Relaxed structures from a DFT study of C on O's site in Al2O3 (R-3c)

They can include metastable forms and reference structures, such as a clean host or a free molecule. Learned potentials proposed many of the starting structures, and made any amorphous part.

A periodic cell (Al76CO113, net moment 2 μB), relaxed in HSE06:
190
Lattice="4.7529 10.9763 -4.3267 7.1293 -9.6043 -4.3267 -11.8822 -1.372 -4.3267" pbc="T T T"
O -0.727 -1.485 -11.895
O 1.657 0.113 -11.902
O -0.915 1.373 -11.894
Al 0.005 0 -11.058
Al -0.001 -2.745 -10.577
Al -2.378 1.371 -10.566
Al 2.379 1.373 -10.58
O -1.647 -5.379 -9.734
O -3.832 -4.117 -9.734
O 0.92 -4.118 -9.735
O -1.649 -2.857 -9.733
O 3.102 -2.856 -9.74
O -4.025 -1.262 -9.736
O 0.727 -1.261 -9.74
O 5.48 -1.26 -9.733
O -1.456 -0.001 -9.73
O 3.3 0.002 -9.742
O -4.029 1.257 -9.726
O 0.728 1.261 -9.739
O 5.48 1.264 -9.72
O -1.649 2.853 -9.729
O 3.107 2.858 -9.737
O -3.834 4.111 -9.728
O 0.92 4.116 -9.736
O -1.65 5.37 -9.735
Al -4.751 -5.488 -8.89
Al -0.001 -5.481 -8.89
Al -2.38 -1.373 -8.89
Al 2.376 -1.37 -8.903
Al 7.129 -1.372 -8.892
Al -4.756 2.74 -8.888
Al -0.001 2.744 -8.895
Al 4.753 2.751 -8.889
Al -2.378 6.855 -8.897
Al -4.742 -8.234 -8.411
Al -2.379 -4.114 -8.411
Al 2.377 -4.116 -8.414
Al -4.762 -0.012 -8.409
Al -0.006 0 -8.416
Al 4.752 0.001 -8.416
Al 9.507 0.002 -8.403
Al -2.38 4.111 -8.409
Al 2.374 4.119 -8.413
Al -4.755 8.228 -8.419
O -0.901 -9.597 -7.577
O -3.092 -8.343 -7.574
O -5.476 -6.751 -7.57
O -0.724 -6.738 -7.558
O -3.296 -5.487 -7.571
O 1.459 -5.482 -7.563
O -5.483 -4.232 -7.576
O -0.729 -4.226 -7.572
O 4.027 -4.225 -7.575
O -3.108 -2.632 -7.569
O 1.644 -2.633 -7.577
O 6.403 -2.632 -7.574
O -5.687 -1.404 -7.616
O -0.925 -1.372 -7.572
O 3.828 -1.374 -7.583
O 8.585 -1.373 -7.568
O -3.113 -0.113 -7.563
O 1.642 -0.114 -7.586
O 6.401 -0.112 -7.571
O -5.498 1.469 -7.565
O -0.731 1.484 -7.572
O 4.022 1.485 -7.577
O 8.783 1.485 -7.559
O -3.305 2.738 -7.566
O 1.451 2.744 -7.579
O 6.208 2.746 -7.565
O -5.487 3.995 -7.566
O -0.73 4.005 -7.572
O 4.022 4.006 -7.571
O 8.784 4.006 -7.557
O -7.859 5.598 -7.57
O -3.106 5.598 -7.572
O 1.645 5.6 -7.572
O -5.675 6.856 -7.573
O -0.923 6.862 -7.574
O -3.101 8.124 -7.579
Al -7.191 1.344 -6.793
Al -7.124 -6.86 -6.725
Al -2.379 -6.857 -6.725
Al 2.397 -6.833 -6.697
Al -4.761 -2.741 -6.728
Al -0.004 -2.744 -6.732
Al 4.751 -2.742 -6.739
Al 9.505 -2.744 -6.728
Al -2.376 1.372 -6.723
Al 2.372 1.367 -6.748
Al 7.129 1.372 -6.726
Al -4.754 5.482 -6.731
Al -0.004 5.491 -6.732
Al 4.75 5.488 -6.729
Al -2.364 9.605 -6.734
Al -7.201 -1.443 -6.339
Al 2.368 -1.382 -6.264
Al 7.129 -1.374 -6.251
Al -9.507 2.748 -6.252
Al 0 2.748 -6.254
Al 4.746 2.745 -6.253
Al -2.378 6.863 -6.253
Al 2.373 6.86 -6.25
Al 2.382 -9.588 -6.201
Al -4.755 -5.486 -6.249
Al 0.001 -5.485 -6.241
Al 4.766 -5.485 -6.247
Al -2.378 -1.374 -6.247
Al -4.762 2.729 -6.237
Al 7.129 6.85 -6.246
O 3.12 -8.111 -5.372
O 5.683 -6.858 -5.402
O 0.924 -6.846 -5.388
O -1.651 -5.598 -5.405
O 3.114 -5.594 -5.399
O 7.864 -5.599 -5.406
O -8.785 -4.013 -5.411
O -4.027 -4.006 -5.408
O 0.727 -4.005 -5.407
O 5.484 -4.005 -5.409
O -6.215 -2.765 -5.428
O 3.293 -2.752 -5.417
O -1.456 -2.748 -5.409
O -8.816 -1.506 -5.431
O -4.009 -1.489 -5.388
O 0.723 -1.489 -5.414
O 5.472 -1.489 -5.424
C -6.353 0.024 -5.407
O -1.645 0.113 -5.406
O 3.088 0.102 -5.444
O -8.575 1.366 -5.423
O -3.797 1.395 -5.383
O 0.912 1.368 -5.417
O 5.671 1.372 -5.422
O -6.4 2.624 -5.392
O -1.635 2.643 -5.403
O 3.09 2.636 -5.428
O -4.027 4.226 -5.406
O 0.726 4.232 -5.412
O 5.476 4.224 -5.404
O -1.456 5.492 -5.41
O 3.295 5.489 -5.41
O 5.478 6.744 -5.406
O 0.727 6.751 -5.408
O 3.102 8.341 -5.404
O 0.929 9.61 -5.391
Al 4.767 -8.229 -4.552
Al -2.383 -4.115 -4.565
Al 2.374 -4.116 -4.564
Al -9.484 -0.002 -4.577
Al -0.004 -0.011 -4.569
Al 4.736 0.001 -4.615
Al -2.376 4.124 -4.566
Al 2.371 4.117 -4.575
Al 4.748 8.228 -4.565
Al -4.658 0.027 -4.476
Al 2.382 -6.862 -4.067
Al 4.752 -2.756 -4.097
Al -4.756 -2.736 -4.088
Al -0.008 -2.749 -4.09
Al -2.348 1.398 -4.078
Al 2.344 1.367 -4.119
Al 0.001 5.491 -4.088
Al 4.752 5.489 -4.089
Al -7.074 1.412 -4.023
O 3.991 -1.283 -3.272
O 1.441 -0.009 -3.258
O 3.98 1.242 -3.329
O 1.646 2.856 -3.253
O 3.822 4.118 -3.257
O 1.65 -5.378 -3.237
O -0.924 -4.118 -3.244
O 3.831 -4.12 -3.244
O -3.104 -2.855 -3.239
O 1.637 -2.867 -3.248
O -5.449 -1.265 -3.2
O -0.732 -1.264 -3.245
O -3.264 0.019 -3.216
O -5.443 1.291 -3.159
O -0.718 1.265 -3.24
O -3.09 2.868 -3.23
O -0.914 4.122 -3.241
O 1.649 5.378 -3.245
Al -2.37 -1.377 -2.391
Al 2.341 -1.389 -2.41
Al 0.007 2.748 -2.399
Al -0.001 0.004 -1.921
O 0.906 -1.382 -1.086
O -1.641 -0.111 -1.071
O 0.736 1.485 -1.081

A periodic cell (Al76CO113, charge -1, net moment 1 μB), relaxed in HSE06:
190
Lattice="4.7529 10.9763 -4.3267 7.1293 -9.6043 -4.3267 -11.8822 -1.372 -4.3267" pbc="T T T"
O -0.726 -1.473 -11.898
O 1.651 0.111 -11.891
O -0.932 1.383 -11.882
Al 0.001 0.008 -11.057
Al 0.008 -2.737 -10.578
Al -2.373 1.377 -10.572
Al 2.376 1.373 -10.587
O -1.66 -5.363 -9.728
O -3.839 -4.092 -9.708
O 0.922 -4.115 -9.736
O 3.106 -2.854 -9.736
O -1.643 -2.844 -9.733
O -4.02 -1.258 -9.735
O 0.729 -1.259 -9.735
O 5.483 -1.262 -9.736
O -1.454 0.002 -9.733
O 3.301 -0.003 -9.746
O -4.019 1.262 -9.733
O 0.728 1.262 -9.734
O 5.485 1.258 -9.749
O -1.651 2.859 -9.724
O 3.105 2.855 -9.742
O -3.829 4.12 -9.732
O 0.92 4.117 -9.727
O -1.652 5.382 -9.72
Al -4.769 -5.464 -8.866
Al -0.01 -5.49 -8.903
Al -2.375 -1.367 -8.891
Al 2.379 -1.37 -8.897
Al 7.133 -1.38 -8.89
Al -4.749 2.744 -8.892
Al 0.001 2.744 -8.882
Al 4.753 2.738 -8.908
Al -2.378 6.866 -8.889
Al -4.758 -8.212 -8.399
Al -2.382 -4.116 -8.409
Al 2.373 -4.118 -8.413
Al -4.752 0.003 -8.411
Al 0.004 0.003 -8.411
Al 4.759 -0.008 -8.424
Al 9.506 0.005 -8.415
Al -2.371 4.118 -8.403
Al 2.381 4.114 -8.413
Al -4.755 8.241 -8.415
O -0.923 -9.603 -7.579
O -3.106 -8.342 -7.56
O -0.732 -6.745 -7.572
O 1.451 -5.487 -7.572
O -5.492 -4.222 -7.56
O -0.729 -4.225 -7.572
O 4.011 -4.221 -7.566
O -3.102 -2.628 -7.565
O 1.646 -2.634 -7.575
O 6.403 -2.631 -7.569
O -5.662 -1.378 -7.575
O -0.92 -1.371 -7.572
O 3.834 -1.377 -7.578
O 8.585 -1.349 -7.564
O -3.104 -0.11 -7.572
O 1.66 -0.117 -7.587
O 6.403 -0.112 -7.574
O -5.477 1.487 -7.572
O -0.731 1.484 -7.578
O 4.04 1.472 -7.606
O 8.779 1.487 -7.571
O -3.292 2.744 -7.566
O 1.457 2.743 -7.583
O 6.219 2.737 -7.583
O -5.458 4.016 -7.577
O -0.726 4.004 -7.563
O 4.042 4.008 -7.6
O 8.772 4.007 -7.566
O -7.842 5.622 -7.57
O -3.101 5.603 -7.567
O 1.652 5.597 -7.571
O -5.665 6.867 -7.568
O -0.92 6.859 -7.567
O -3.104 8.121 -7.575
O -5.498 -6.74 -7.537
O -3.302 -5.47 -7.542
Al -7.138 -6.858 -6.717
Al -2.381 -6.856 -6.73
Al 2.372 -6.862 -6.735
Al -4.754 -2.742 -6.726
Al -0.002 -2.745 -6.73
Al 4.754 -2.743 -6.731
Al 9.516 -2.713 -6.723
Al -7.16 1.39 -6.748
Al -2.37 1.373 -6.726
Al 2.395 1.377 -6.745
Al 7.137 1.367 -6.73
Al -4.746 5.492 -6.727
Al 0.005 5.484 -6.714
Al 4.754 5.481 -6.733
Al -2.38 9.607 -6.738
Al 2.377 -9.607 -6.256
Al -0.003 -5.49 -6.255
Al -7.133 -1.364 -6.259
Al 2.371 -1.374 -6.255
Al 4.78 2.743 -6.276
Al -9.593 2.782 -6.27
Al 7.13 6.859 -6.251
Al -4.758 -5.49 -6.234
Al 4.75 -5.481 -6.247
Al -2.379 -1.375 -6.249
Al 7.128 -1.371 -6.248
Al -4.756 2.744 -6.25
Al 0.017 2.74 -6.229
Al 2.38 6.847 -6.24
Al -2.369 6.857 -6.246
O 0.912 1.321 -5.469
O 3.155 2.618 -5.502
O 3.104 -8.123 -5.41
O 0.923 -6.864 -5.417
O 5.654 -6.859 -5.398
O -1.649 -5.599 -5.408
O 3.101 -5.599 -5.408
O -8.778 -4.004 -5.408
O -4.031 -4.002 -5.4
O 0.725 -4.011 -5.409
O 5.467 -3.993 -5.396
O -1.461 -2.751 -5.411
O -6.213 -2.74 -5.407
O 3.289 -2.743 -5.407
O -8.786 -1.479 -5.415
O -4.028 -1.484 -5.407
O 0.719 -1.496 -5.416
O 5.478 -1.48 -5.409
O -6.405 0.114 -5.412
O -1.658 0.104 -5.412
O 3.112 0.096 -5.418
O -8.588 1.389 -5.409
O -3.834 1.37 -5.408
O 5.69 1.369 -5.419
O -6.395 2.637 -5.402
O -1.644 2.627 -5.4
O -4.022 4.228 -5.405
O 0.742 4.232 -5.405
O 5.506 4.232 -5.432
O -1.453 5.488 -5.404
O 3.315 5.483 -5.414
O 0.728 6.753 -5.414
O 5.487 6.755 -5.407
O 3.102 8.338 -5.403
O 0.916 9.601 -5.41
O 7.819 -5.561 -5.313
Al 4.752 -8.234 -4.562
Al -2.379 -4.119 -4.561
Al 2.372 -4.118 -4.566
Al -9.519 0.015 -4.586
Al -4.763 -0.001 -4.571
Al -0.009 -0.005 -4.564
Al 4.758 0.006 -4.57
Al -2.37 4.118 -4.558
Al 4.752 8.238 -4.563
Al 2.452 4.059 -4.545
Al 2.378 -6.861 -4.091
Al -4.754 -2.747 -4.083
Al -0.003 -2.749 -4.087
Al 4.743 -2.74 -4.086
Al 2.364 1.331 -4.109
Al -7.137 1.375 -4.101
Al -2.389 1.363 -4.083
Al 0.03 5.468 -4.067
Al 4.776 5.511 -4.091
O 1.435 -0.067 -3.262
O 4.055 1.241 -3.261
O 3.917 4.169 -3.254
O 1.65 -5.379 -3.249
O -0.92 -4.121 -3.245
O 3.828 -4.115 -3.24
O -3.107 -2.861 -3.244
O 1.646 -2.869 -3.245
O -5.486 -1.265 -3.25
O -0.744 -1.286 -3.244
O 4.024 -1.266 -3.243
O -3.313 -0.01 -3.246
O -0.78 1.21 -3.228
O -5.486 1.259 -3.249
C 1.636 2.836 -3.244
O -3.115 2.853 -3.246
O -0.956 4.132 -3.228
O 1.653 5.477 -3.234
Al -2.382 -1.38 -2.402
Al 2.372 -1.383 -2.406
Al -0.033 2.714 -2.382
Al -0.003 -0.007 -1.926
O 0.919 -1.379 -1.077
O -1.657 -0.122 -1.074
O 0.687 1.452 -1.02

A periodic cell (Al76CO113, charge -2), relaxed in HSE06:
190
Lattice="4.7529 10.9763 -4.3267 7.1293 -9.6043 -4.3267 -11.8822 -1.372 -4.3267" pbc="T T T"
O -0.733 -1.485 -11.898
O 1.604 0.125 -11.939
O -0.915 1.386 -11.901
Al 0.001 0.002 -11.06
Al 4.753 -0.003 -10.857
Al 0.01 -2.738 -10.567
Al -2.352 1.394 -10.581
Al 2.376 1.369 -10.592
O 3.206 0.003 -9.847
O 5.524 1.334 -9.848
O -1.63 -5.387 -9.738
O -3.783 -4.147 -9.736
O 0.918 -4.123 -9.736
O -1.633 -2.856 -9.725
O 3.098 -2.868 -9.741
O 0.727 -1.255 -9.735
O -3.959 -1.199 -9.727
O -1.444 0.013 -9.734
O -4.005 1.289 -9.737
O 0.716 1.274 -9.744
O 3.105 2.841 -9.707
O -1.645 2.867 -9.737
O -3.834 4.121 -9.74
O 0.923 4.117 -9.737
O -1.657 5.376 -9.745
Al -4.777 -5.473 -8.9
Al 0.007 -5.495 -8.886
Al -2.352 -1.363 -8.887
Al 7.044 -1.351 -8.916
Al 2.444 -1.303 -8.934
Al 4.78 2.614 -8.899
Al 0.004 2.747 -8.899
Al -4.747 2.754 -8.89
Al -2.382 6.866 -8.887
Al -4.751 -8.222 -8.419
Al -2.379 -4.125 -8.417
Al 2.37 -4.093 -8.408
Al -4.737 -0.002 -8.412
Al 0.012 -0.002 -8.421
Al 9.494 -0.016 -8.415
Al -2.372 4.121 -8.425
Al 2.401 4.1 -8.415
Al -4.738 8.247 -8.383
O 6.427 -2.666 -7.662
O -0.937 -9.597 -7.581
O -3.111 -8.33 -7.571
O -5.481 -6.751 -7.572
O -0.725 -6.757 -7.563
O -3.294 -5.494 -7.569
O 1.453 -5.486 -7.569
O -5.482 -4.235 -7.571
O -0.741 -4.243 -7.567
O 4.026 -4.244 -7.581
O -3.108 -2.63 -7.578
O 1.598 -2.65 -7.572
O -0.926 -1.371 -7.569
O 3.733 -1.435 -7.596
O 8.607 -1.378 -7.555
O -3.094 -0.102 -7.562
O 1.627 -0.104 -7.565
O 6.507 -0.029 -7.613
O -5.476 1.489 -7.575
O -0.728 1.485 -7.574
O 8.814 1.503 -7.578
O -3.293 2.748 -7.575
O 1.457 2.742 -7.569
O 6.218 2.749 -7.565
O -5.476 4.009 -7.571
O -0.721 3.998 -7.582
O 4.029 3.987 -7.552
O 8.779 4.015 -7.579
O -7.85 5.598 -7.57
O -3.108 5.585 -7.578
O 1.66 5.586 -7.582
O -0.908 6.822 -7.624
O -5.677 6.864 -7.565
O -3.099 8.108 -7.581
O -5.663 -1.319 -7.498
O 4.046 1.438 -7.456
Al 4.839 -0.164 -6.994
Al -7.138 -6.833 -6.751
Al -2.377 -6.863 -6.722
Al 2.371 -6.868 -6.732
Al -0.021 -2.762 -6.73
Al 4.811 -2.784 -6.731
Al -4.762 -2.747 -6.736
Al 9.516 -2.75 -6.734
Al -7.127 1.378 -6.715
Al -2.374 1.375 -6.729
Al 2.336 1.37 -6.715
Al 7.194 1.416 -6.73
Al -4.746 5.493 -6.722
Al 0.006 5.494 -6.747
Al 4.752 5.49 -6.73
Al 2.377 -9.611 -6.264
Al -4.757 -5.483 -6.259
Al 4.742 -5.508 -6.258
Al 2.342 -1.439 -6.254
Al -0.011 2.753 -6.255
Al -2.369 6.859 -6.266
Al 2.374 6.861 -6.25
Al 7.133 6.871 -6.252
Al 0.002 -5.511 -6.236
Al -7.142 -1.376 -6.184
Al -2.384 -1.371 -6.248
Al 7.187 -1.363 -6.205
Al -9.507 2.746 -6.245
Al -4.751 2.744 -6.247
Al 4.741 2.78 -6.236
C 5.418 -1.371 -5.536
O -1.601 8.268 -5.516
O 3.12 -8.123 -5.417
O 0.918 -6.877 -5.4
O 5.676 -6.871 -5.417
O -1.648 -5.609 -5.404
O 3.093 -5.618 -5.411
O 7.855 -5.594 -5.409
O 5.479 -4.074 -5.42
O -8.793 -4.007 -5.391
O -4.021 -4.006 -5.419
O 0.699 -4.023 -5.391
O -1.468 -2.75 -5.411
O 3.198 -2.804 -5.397
O -6.203 -2.747 -5.402
O -8.795 -1.474 -5.386
O -4.017 -1.485 -5.406
O 0.702 -1.491 -5.401
O -6.411 0.122 -5.398
O -1.647 0.111 -5.407
O 3.058 0.123 -5.419
O -8.589 1.38 -5.409
O -3.828 1.367 -5.418
O 0.896 1.386 -5.4
O 5.675 1.421 -5.41
O -6.401 2.635 -5.413
O -1.654 2.63 -5.414
O 3.09 2.645 -5.385
O -4.029 4.22 -5.408
O 0.737 4.222 -5.418
O 5.485 4.244 -5.4
O -1.454 5.455 -5.446
O 3.302 5.489 -5.407
O 0.742 6.741 -5.435
O 5.482 6.751 -5.404
O 3.115 8.338 -5.41
O 0.942 9.598 -5.417
Al 4.758 -8.234 -4.572
Al -2.387 -4.124 -4.568
Al 2.362 -4.138 -4.553
Al -9.504 0.007 -4.552
Al -4.757 -0.008 -4.559
Al -0.006 -0.003 -4.562
Al -2.377 4.121 -4.572
Al 2.377 4.123 -4.559
Al 4.757 8.238 -4.561
Al 4.761 -0.007 -4.43
Al 4.734 -2.654 -4.168
Al 2.365 -6.871 -4.101
Al -4.766 -2.737 -4.075
Al -0.007 -2.749 -4.084
Al -7.128 1.351 -4.062
Al -2.379 1.371 -4.09
Al 2.367 1.381 -4.084
Al 0.011 5.487 -4.123
Al 4.758 5.493 -4.084
O 3.824 -4.096 -3.251
O -3.1 -2.862 -3.251
O -5.469 -1.252 -3.26
O -5.451 1.287 -3.291
O -0.915 4.104 -3.268
O 1.661 5.368 -3.253
O 1.645 -5.382 -3.242
O -0.925 -4.121 -3.242
O 1.622 -2.857 -3.22
O -0.735 -1.262 -3.245
O 3.991 -1.242 -3.155
O -3.283 0.001 -3.249
O 1.447 0.004 -3.243
O -0.731 1.261 -3.246
O 4.011 1.274 -3.228
O -3.103 2.85 -3.248
O 1.646 2.859 -3.239
O 3.84 4.118 -3.245
Al -2.381 -1.376 -2.399
Al 2.355 -1.374 -2.374
Al -0.002 2.75 -2.406
Al -0.003 0.006 -1.919
O 0.912 -1.368 -1.081
O -1.641 -0.112 -1.081
O 0.729 1.495 -1.089

A periodic cell (Al76CO113, net moment 2 μB), relaxed in DD-r2SCAN (32.2% exact exchange):
190
Lattice="4.7188 10.8976 -4.2966 7.0782 -9.5354 -4.2966 -11.797 -1.3622 -4.2966" pbc="T T T"
O -0.722 -1.473 -11.812
O 1.645 0.112 -11.819
O -0.907 1.364 -11.811
Al 0.005 0 -10.981
Al -0.001 -2.724 -10.504
Al -2.361 1.361 -10.494
Al 2.362 1.364 -10.508
O -1.635 -5.34 -9.667
O -3.805 -4.087 -9.666
O 0.912 -4.088 -9.668
O -1.637 -2.835 -9.665
O 3.08 -2.834 -9.672
O -3.996 -1.253 -9.669
O 0.722 -1.252 -9.673
O 5.44 -1.252 -9.666
O -1.446 0 -9.663
O 3.275 0.003 -9.675
O -4 1.249 -9.659
O 0.723 1.253 -9.672
O 5.441 1.256 -9.652
O -1.637 2.833 -9.662
O 3.085 2.837 -9.669
O -3.807 4.082 -9.661
O 0.913 4.087 -9.669
O -1.638 5.333 -9.668
Al -4.717 -5.449 -8.828
Al 0 -5.442 -8.828
Al -2.363 -1.362 -8.828
Al 2.358 -1.36 -8.841
Al 7.078 -1.361 -8.829
Al -4.722 2.72 -8.825
Al -0.001 2.724 -8.833
Al 4.719 2.732 -8.826
Al -2.361 6.807 -8.835
Al -4.708 -8.175 -8.353
Al -2.362 -4.084 -8.353
Al 2.36 -4.086 -8.357
Al -4.728 -0.012 -8.352
Al -0.006 0 -8.359
Al 4.717 0.001 -8.359
Al -2.364 4.082 -8.351
Al 2.357 4.09 -8.355
Al -4.721 8.17 -8.362
Al 9.438 0.002 -8.345
O -5.647 -1.395 -7.564
O -0.894 -9.527 -7.524
O -3.07 -8.282 -7.522
O -5.437 -6.703 -7.517
O -0.72 -6.689 -7.505
O -3.272 -5.447 -7.518
O 1.449 -5.443 -7.511
O -5.445 -4.201 -7.524
O -0.725 -4.195 -7.519
O 3.998 -4.193 -7.523
O -3.086 -2.613 -7.517
O 1.632 -2.615 -7.525
O 6.356 -2.614 -7.521
O -0.918 -1.362 -7.519
O 3.801 -1.364 -7.53
O 8.524 -1.363 -7.515
O -3.091 -0.111 -7.51
O 1.63 -0.112 -7.533
O 6.355 -0.11 -7.519
O -5.459 1.459 -7.513
O -0.726 1.473 -7.519
O 3.993 1.474 -7.525
O 8.719 1.474 -7.507
O -3.28 2.719 -7.513
O 1.441 2.724 -7.526
O 6.163 2.726 -7.513
O -5.448 3.968 -7.514
O -0.725 3.978 -7.519
O 3.993 3.979 -7.519
O 8.721 3.979 -7.505
O -7.803 5.557 -7.518
O -3.084 5.557 -7.52
O 1.633 5.559 -7.519
O -5.634 6.808 -7.521
O -0.916 6.813 -7.522
O -3.08 8.068 -7.527
Al -7.074 -6.81 -6.678
Al -2.362 -6.808 -6.678
Al 2.38 -6.784 -6.65
Al -4.727 -2.721 -6.681
Al -0.004 -2.724 -6.685
Al 4.717 -2.722 -6.692
Al 9.436 -2.724 -6.681
Al -7.14 1.336 -6.746
Al -2.359 1.362 -6.675
Al 2.355 1.358 -6.701
Al 7.078 1.363 -6.679
Al -4.72 5.443 -6.683
Al 4.715 5.449 -6.682
Al -0.004 5.452 -6.685
Al -2.347 9.537 -6.686
Al -7.152 -1.435 -6.298
Al 2.365 -9.52 -6.158
Al -4.721 -5.446 -6.207
Al 0.001 -5.445 -6.198
Al 4.731 -5.445 -6.205
Al -2.361 -1.363 -6.204
Al 2.351 -1.372 -6.221
Al 7.078 -1.363 -6.208
Al -9.439 2.729 -6.209
Al -4.728 2.71 -6.194
Al 0 2.729 -6.212
Al 4.712 2.726 -6.211
Al -2.361 6.814 -6.211
Al 2.356 6.812 -6.208
Al 7.077 6.801 -6.204
O 0.917 -6.797 -5.351
O 5.641 -6.808 -5.365
O -1.639 -5.556 -5.368
O 3.092 -5.553 -5.362
O 7.807 -5.557 -5.369
O -8.722 -3.985 -5.373
O -3.998 -3.977 -5.37
O 0.721 -3.976 -5.37
O 5.445 -3.976 -5.371
O -6.172 -2.744 -5.391
O -1.446 -2.728 -5.371
O 3.268 -2.732 -5.38
O -8.753 -1.495 -5.394
O 0.719 -1.477 -5.377
O 5.432 -1.478 -5.388
C -6.305 0.02 -5.369
O -1.633 0.112 -5.368
O 3.066 0.101 -5.406
O -8.514 1.357 -5.386
O 0.904 1.358 -5.379
O 5.629 1.363 -5.385
O -6.355 2.605 -5.354
O -1.623 2.625 -5.365
O 3.068 2.618 -5.39
O -3.998 4.195 -5.369
O 0.721 4.201 -5.375
O 5.437 4.194 -5.367
O -1.447 5.453 -5.372
O 3.27 5.45 -5.373
O 0.721 6.703 -5.371
O 5.439 6.697 -5.368
O 3.08 8.281 -5.367
O 0.922 9.542 -5.353
O 3.098 -8.053 -5.335
O -3.979 -1.477 -5.35
O -3.77 1.386 -5.345
Al 4.702 0.001 -4.583
Al 4.733 -8.169 -4.52
Al -2.366 -4.085 -4.533
Al 2.356 -4.086 -4.532
Al -9.417 -0.001 -4.545
Al -0.004 -0.01 -4.537
Al -2.359 4.095 -4.534
Al 2.354 4.088 -4.543
Al 4.714 8.169 -4.532
Al -4.621 0.027 -4.442
Al -4.722 -2.716 -4.06
Al -0.009 -2.729 -4.063
Al 4.717 -2.736 -4.07
Al -2.33 1.389 -4.05
Al 2.327 1.357 -4.091
Al 0.001 5.452 -4.06
Al 4.718 5.451 -4.062
Al 2.365 -6.812 -4.04
Al -7.025 1.404 -3.995
O 3.961 -1.275 -3.251
O 3.951 1.234 -3.306
O 1.637 -5.34 -3.214
O -0.917 -4.088 -3.222
O 3.804 -4.09 -3.222
O -3.082 -2.834 -3.217
O 1.625 -2.846 -3.226
O -5.409 -1.256 -3.177
O -0.727 -1.255 -3.223
O -3.238 0.02 -3.193
O 1.432 -0.009 -3.236
O -0.713 1.257 -3.217
O -3.068 2.847 -3.208
O 1.633 2.836 -3.23
O -0.907 4.092 -3.219
O 3.795 4.09 -3.235
O 1.636 5.341 -3.223
O -5.405 1.283 -3.138
Al -2.352 -1.367 -2.373
Al 2.323 -1.379 -2.393
Al 0.007 2.729 -2.382
Al -0.001 0.005 -1.908
O 0.898 -1.372 -1.078
O -1.629 -0.109 -1.063
O 0.731 1.474 -1.074
